Relaxed structures from a DFT study of SiH2(NMe2)2 adsorbed on Si(100)-(2×1), with one H on each dimer atom

They can include metastable forms and reference structures, such as a clean host or a free molecule. Learned potentials proposed many of the starting structures, and made any amorphous part.

A slab (C4H38N2Si57), relaxed in r2SCAN+rVV10 with the first 32 atoms held:
101
Lattice="10.8715 0 0 0 10.8715 0 0 0 31" pbc="T T F"
H 0.806 0.806 5.006
H 6.239 0.804 5
H 1.912 1.912 5.006
H 7.35 1.914 5
H 3.524 3.524 5.006
H 8.957 3.522 5
H 4.63 4.63 5.006
H 10.068 4.632 5
H 0.804 6.239 5
H 6.242 6.242 5.006
H 7.348 7.348 5.006
H 1.914 7.35 5
H 3.522 8.957 5
H 8.959 8.959 5.006
H 4.632 10.068 5
H 10.066 10.066 5.006
Si 0 0 5.928
Si 5.436 0 5.928
Si 2.718 2.718 5.928
Si 8.154 2.718 5.928
Si 0 5.436 5.928
Si 5.436 5.436 5.928
Si 2.718 8.154 5.928
Si 8.154 8.154 5.928
Si 4.077 1.359 7.287
Si 9.513 1.359 7.287
Si 1.359 4.077 7.287
Si 6.795 4.077 7.287
Si 4.077 6.795 7.287
Si 9.513 6.795 7.287
Si 1.359 9.513 7.287
Si 6.795 9.513 7.287
Si 8.132 0.022 8.644
Si 5.458 2.696 8.643
Si 10.85 2.742 8.643
Si 8.178 5.414 8.643
Si 2.693 5.461 8.645
Si 0.024 8.13 8.645
Si 5.412 8.177 8.643
Si 2.74 10.847 8.643
Si 1.359 1.358 9.917
Si 4.075 4.078 9.917
Si 6.796 6.796 9.917
Si 9.513 9.51 9.919
Si 6.793 1.358 10.08
Si 9.521 4.086 10.083
Si 1.359 6.797 10.089
Si 4.07 9.506 10.084
Si 2.715 2.72 11.232
Si 5.435 5.438 11.23
Si 8.156 8.15 11.236
Si 0.002 10.87 11.233
Si 8.158 2.724 11.468
Si 0.004 5.443 11.498
Si 2.713 8.152 11.499
Si 5.429 10.866 11.475
Si 9.587 1.294 12.709
Si 3.998 1.427 12.715
Si 1.443 4.005 12.732
Si 6.727 4.153 12.709
Si 4.156 6.712 12.735
Si 9.437 6.877 12.743
Si 6.862 9.437 12.714
Si 1.274 9.592 12.742
Si 2.206 0.518 13.947
Si 0.499 2.219 13.937
Si 4.953 3.203 13.924
Si 3.256 4.898 13.942
Si 7.645 5.935 13.944
Si 5.949 7.645 13.944
Si 10.329 8.694 13.949
Si 8.636 10.393 13.925
H 0.414 5.812 15.196
H 2.591 0.156 15.345
H 0.101 2.604 15.322
H 5.331 2.827 15.32
H 8.003 5.538 15.337
H 2.137 7.54 15.3
H 5.585 8.03 15.34
H 8.258 10.774 15.32
H 2.927 5.231 15.356
H 10.654 8.373 15.367
C 2.332 7.75 16.354
H 3.41 7.635 16.526
H 2.072 8.802 16.539
Si 0.276 5.864 16.687
H 9.776 6.365 16.992
H 1.616 2.717 17.161
N 1.581 6.849 17.199
H 9.92 2.709 17.403
H 2.438 4.26 17.467
N 0.349 4.377 17.531
C 1.58 3.647 17.747
H 9.147 4.253 17.799
C 10.043 3.651 17.956
C 1.837 7.055 18.611
H 1.687 3.374 18.805
H 2.901 6.912 18.837
H 1.563 8.07 18.931
H 10.105 3.4 19.023
H 1.266 6.341 19.206

A slab (C4H38N2Si57), relaxed in r2SCAN+rVV10 with the first 32 atoms held:
101
Lattice="10.8715 0 0 0 10.8715 0 0 0 31" pbc="T T F"
H 0.806 0.806 5.006
H 6.239 0.804 5
H 1.912 1.912 5.006
H 7.35 1.914 5
H 3.524 3.524 5.006
H 8.957 3.522 5
H 4.63 4.63 5.006
H 10.068 4.632 5
H 0.804 6.239 5
H 6.242 6.242 5.006
H 7.348 7.348 5.006
H 1.914 7.35 5
H 3.522 8.957 5
H 8.959 8.959 5.006
H 4.632 10.068 5
H 10.066 10.066 5.006
Si 0 0 5.928
Si 5.436 0 5.928
Si 2.718 2.718 5.928
Si 8.154 2.718 5.928
Si 0 5.436 5.928
Si 5.436 5.436 5.928
Si 2.718 8.154 5.928
Si 8.154 8.154 5.928
Si 4.077 1.359 7.287
Si 9.513 1.359 7.287
Si 1.359 4.077 7.287
Si 6.795 4.077 7.287
Si 4.077 6.795 7.287
Si 9.513 6.795 7.287
Si 1.359 9.513 7.287
Si 6.795 9.513 7.287
Si 8.132 0.022 8.644
Si 5.458 2.695 8.644
Si 10.849 2.741 8.643
Si 8.178 5.412 8.644
Si 2.695 5.46 8.644
Si 0.025 8.129 8.643
Si 5.413 8.176 8.644
Si 2.742 10.848 8.643
Si 1.36 1.359 9.916
Si 4.077 4.079 9.918
Si 6.796 6.795 9.918
Si 9.515 9.51 9.916
Si 6.795 1.359 10.082
Si 9.514 4.077 10.085
Si 1.36 6.795 10.087
Si 4.077 9.512 10.085
Si 2.716 2.72 11.231
Si 5.437 5.436 11.234
Si 8.156 8.152 11.234
Si 0.005 10.867 11.23
Si 5.438 -0.001 11.483
Si 8.154 2.717 11.482
Si 0.002 5.435 11.489
Si 2.72 8.153 11.489
Si 9.588 1.277 12.715
Si 4.003 1.439 12.717
Si 1.435 3.998 12.731
Si 6.72 4.153 12.725
Si 4.155 6.717 12.729
Si 9.439 6.871 12.729
Si 6.873 9.435 12.724
Si 1.286 9.59 12.73
Si 2.216 0.516 13.939
Si 0.502 2.201 13.937
Si 4.93 3.224 13.943
Si 3.228 4.926 13.944
Si 7.649 5.941 13.945
Si 5.948 7.646 13.944
Si 10.365 8.663 13.944
Si 8.662 10.365 13.943
H 2.605 0.171 15.338
H 0.105 2.541 15.334
H 5.307 2.841 15.337
H 2.853 5.311 15.334
H 8.017 5.561 15.341
H 5.584 8.027 15.341
H 10.743 8.284 15.336
H 8.287 10.748 15.337
H 0.328 5.08 15.533
H 2.441 8.469 15.533
H 10.454 6.355 16.502
H 3.282 7.217 16.454
C 2.797 8.191 16.537
C 0.028 5.36 16.554
H 2.073 3.606 16.736
H 3.556 8.929 16.832
H 10.123 4.651 16.874
H 0.709 9.877 16.857
N 1.159 5.359 17.457
N 1.709 8.135 17.489
C 1.721 4.046 17.679
C 1.122 9.427 17.77
H 0.985 3.351 18.107
H 1.86 10.133 18.176
H 2.57 4.107 18.361
Si 1.467 6.73 18.441
H 0.312 9.326 18.493
H 2.651 6.315 19.245
H 0.341 7.113 19.338

A slab (C4H38N2Si57), relaxed in r2SCAN+rVV10 with the first 32 atoms held:
101
Lattice="10.8715 0 0 0 10.8715 0 0 0 31" pbc="T T F"
H 0.806 0.806 5.006
H 6.239 0.804 5
H 1.912 1.912 5.006
H 7.35 1.914 5
H 3.524 3.524 5.006
H 8.957 3.522 5
H 4.63 4.63 5.006
H 10.068 4.632 5
H 0.804 6.239 5
H 6.242 6.242 5.006
H 7.348 7.348 5.006
H 1.914 7.35 5
H 3.522 8.957 5
H 8.959 8.959 5.006
H 4.632 10.068 5
H 10.066 10.066 5.006
Si 0 0 5.928
Si 5.436 0 5.928
Si 2.718 2.718 5.928
Si 8.154 2.718 5.928
Si 0 5.436 5.928
Si 5.436 5.436 5.928
Si 2.718 8.154 5.928
Si 8.154 8.154 5.928
Si 4.077 1.359 7.287
Si 9.513 1.359 7.287
Si 1.359 4.077 7.287
Si 6.795 4.077 7.287
Si 4.077 6.795 7.287
Si 9.513 6.795 7.287
Si 1.359 9.513 7.287
Si 6.795 9.513 7.287
Si 8.132 0.023 8.643
Si 5.459 2.696 8.643
Si 10.849 2.74 8.643
Si 8.176 5.413 8.644
Si 2.695 5.461 8.643
Si 0.025 8.131 8.644
Si 5.411 8.176 8.643
Si 2.741 10.847 8.644
Si 1.358 1.357 9.917
Si 4.078 4.081 9.915
Si 6.792 6.794 9.918
Si 9.515 9.513 9.918
Si 6.796 1.359 10.083
Si 9.514 4.076 10.083
Si 1.362 6.797 10.086
Si 4.075 9.509 10.086
Si 2.718 2.721 11.224
Si 5.433 5.437 11.239
Si 8.153 8.154 11.228
Si 0.003 10.869 11.238
Si 8.155 2.717 11.484
Si 0.002 5.437 11.482
Si 2.718 8.153 11.496
Si 5.436 10.869 11.48
Si 9.588 1.281 12.726
Si 4 1.435 12.71
Si 1.437 3.999 12.719
Si 6.721 4.151 12.725
Si 4.152 6.715 12.742
Si 9.437 6.873 12.717
Si 6.873 9.436 12.721
Si 1.283 9.591 12.739
Si 2.215 0.52 13.94
Si 0.506 2.215 13.94
Si 4.933 3.213 13.937
Si 3.228 4.91 13.947
Si 7.654 5.941 13.94
Si 5.954 7.645 13.944
Si 10.355 8.66 13.943
Si 8.657 10.365 13.947
H 2.623 0.17 15.329
H 0.122 2.608 15.329
H 5.308 2.828 15.332
H 2.848 5.252 15.349
H 8.035 5.566 15.335
H 5.602 8.028 15.344
H 10.713 8.271 15.335
H 8.273 10.74 15.34
H 2.471 7.863 15.363
H 3.336 9.118 16.277
C 2.793 8.177 16.371
H 0.624 6.583 16.685
H 3.492 7.413 16.736
H 0.298 10.615 16.65
H 1.493 1.71 17.187
N 1.68 8.322 17.28
H 3.252 1.779 17.375
C 1.03 7.066 17.586
Si 1.04 9.855 17.704
C 2.318 1.451 17.851
H 1.741 6.364 18.04
N 2.339 0.026 18.097
H 0.207 7.223 18.285
H 4.397 10.745 18.503
H 2.201 2.026 18.78
H 0.068 9.528 18.789
C 3.432 10.478 18.951
H 3.41 9.396 19.087
H 3.383 0.08 19.941

The free adsorbate (C4H14N2Si), relaxed in r2SCAN+rVV10:
21
C4H14N2Si
Si -0.748 0.264 -0.791
H -2.132 0.767 -0.549
H -0.528 0.172 -2.263
C -1.876 -1.929 0.509
N -0.699 -1.202 0.09
C 0.519 -1.977 0.193
H -2.76 -1.295 0.436
H -2.048 -2.825 -0.104
H -1.777 -2.259 1.551
H 1.375 -1.375 -0.115
H 0.687 -2.3 1.228
H 0.487 -2.879 -0.434
C 0.749 1.529 1.147
N 0.537 1.261 -0.26
C 1.289 2.138 -1.129
H 0.444 2.548 1.422
H 0.179 0.823 1.754
H 1.809 1.419 1.408
H 1.115 1.877 -2.173
H 2.365 2.051 -0.929
H 1.013 3.193 -0.99
